Relaxed structures from a DFT study of gaseous LaHEt2; name: diethylhydridolanthanum

They can include metastable forms and fragments. An ion may have rearranged or come apart. Learned potentials proposed many of the starting structures.

The neutral form of LaHEt2 (4 C, 11 H and 1 La atoms, singlet), relaxed in ωB97X-D3(BJ):
16
pbc="F F F"
La -1.06 0.093 -0.548
H -3.056 0.493 -1.331
C -0.565 -1.22 1.987
C -0.676 -2.008 0.689
H -0.537 -0.086 1.849
H -1.418 -1.368 2.668
H 0.357 -1.398 2.564
H -1.497 -2.742 0.721
H 0.261 -2.536 0.445
C 1.173 1.915 -0.842
C 0.894 0.825 -1.867
H 0.968 2.933 -1.213
H 0.534 1.85 0.103
H 2.193 1.913 -0.424
H 1.72 0.096 -1.931
H 0.71 1.239 -2.871

The cation of LaHEt2 (4 C, 11 H and 1 La atoms, charge +1, doublet), relaxed in ωB97X-D3(BJ):
16
pbc="F F F"
La -0.36 -1.077 -0.44
H 0.503 -2.412 0.887
C -2.492 -0.167 0.943
C -1.225 0.693 0.887
H -3.358 0.299 1.436
H -2.329 -1.126 1.483
H -2.883 -0.43 -0.075
H -0.789 0.818 1.892
H -1.421 1.686 0.45
C 2.204 0.163 -0.471
C 1.694 0.272 -1.871
H 3.188 0.664 -0.387
H 2.391 -0.879 -0.14
H 1.565 0.691 0.267
H 2.075 -0.404 -2.647
H 1.238 1.209 -2.212

The anion of LaHEt2 (4 C, 11 H and 1 La atoms, charge -1, doublet), relaxed in ωB97X-D3(BJ):
16
pbc="F F F"
La -1.461 0.195 -0.665
H -2.779 -0.198 -2.428
C -0.083 -1.094 1.656
C -1.081 -1.848 0.768
H -0.431 -0.061 1.903
H 0.13 -1.547 2.645
H 0.891 -0.971 1.148
H -1.971 -2.157 1.351
H -0.625 -2.76 0.34
C 1.026 1.856 -0.491
C 0.823 0.782 -1.56
H 1.494 2.798 -0.833
H 0.067 2.211 -0.013
H 1.629 1.484 0.355
H 1.67 0.077 -1.608
H 0.699 1.231 -2.566

The neutral form of LaEt2 (4 C, 10 H and 1 La atoms, doublet), relaxed in ωB97X-D3(BJ):
15
pbc="F F F"
La 0.051 0.877 0.217
C 0.888 0.924 -2.544
C 1.305 -0.194 -1.597
H 0.629 0.617 -3.571
H -0.052 1.468 -2.217
H 1.652 1.716 -2.62
H 0.849 -1.161 -1.877
H 2.397 -0.326 -1.562
C -0.85 -0.274 2.705
C -1.361 -0.77 1.358
H -0.654 -1.051 3.463
H -1.524 0.47 3.161
H 0.153 0.252 2.643
H -2.46 -0.75 1.296
H -1.022 -1.799 1.143

The cation of LaEt2 (4 C, 10 H and 1 La atoms, charge +1, singlet), relaxed in ωB97X-D3(BJ):
15
pbc="F F F"
La 1.152 -0.369 -1.004
C 0.018 2.11 -0.272
C 1.305 1.585 0.339
H -0.426 1.437 -1.087
H -0.817 2.194 0.44
H 0.126 3.072 -0.793
H 1.224 1.393 1.421
H 2.171 2.241 0.153
C -1.153 -1.784 -0.195
C 0.213 -2.019 0.427
H -1.161 -1.006 -1.037
H -1.582 -2.67 -0.684
H -1.902 -1.378 0.501
H 0.253 -1.756 1.495
H 0.577 -3.05 0.295

The anion of LaEt2 (4 C, 10 H and 1 La atoms, charge -1, singlet), relaxed in ωB97X-D3(BJ):
15
pbc="F F F"
La -0.109 -1.523 -0.161
C -1.693 0.961 1.737
C -1.581 -0.566 1.63
H -0.715 1.421 1.973
H -2.019 1.412 0.782
H -2.403 1.321 2.511
H -2.58 -1.01 1.416
H -1.265 -1.001 2.603
C 2.152 -0.593 -1.875
C 0.978 0.309 -1.488
H 1.874 -1.286 -2.694
H 2.48 -1.252 -1.032
H 3.083 -0.083 -2.194
H 0.489 0.749 -2.374
H 1.308 1.141 -0.834

The neutral form of LaHEt (2 C, 6 H and 1 La atoms, doublet), relaxed in ωB97X-D3(BJ):
9
pbc="F F F"
La 0.73 1.327 -1.287
H 0.025 3.339 -1.298
C 0.429 -0.837 0.562
C -0.773 -0.203 -0.131
H 0.26 -1.173 1.588
H 1.296 -0.13 0.681
H 0.825 -1.687 -0.004
H -1.355 -0.939 -0.688
H -1.435 0.304 0.578

The cation of LaHEt (2 C, 6 H and 1 La atoms, charge +1, singlet), relaxed in ωB97X-D3(BJ):
9
pbc="F F F"
La 0.29 -1.502 1.29
H 2.324 -1.698 1.133
C -0.357 0.911 0.029
C -0.352 -0.419 -0.701
H 0.367 1.632 -0.351
H -1.339 1.382 0.072
H -0.064 0.846 1.131
H 0.442 -0.486 -1.45
H -1.313 -0.665 -1.154

The anion of LaHEt (2 C, 6 H and 1 La atoms, charge -1, singlet), relaxed in ωB97X-D3(BJ):
9
pbc="F F F"
La -0.472 -1.039 -2.182
H 1.008 0.134 -3.318
C 0.337 0.561 0.88
C -0.585 -0.504 0.27
H 1.394 0.308 0.725
H 0.183 1.538 0.407
H 0.205 0.71 1.963
H -0.429 -1.47 0.787
H -1.641 -0.238 0.467
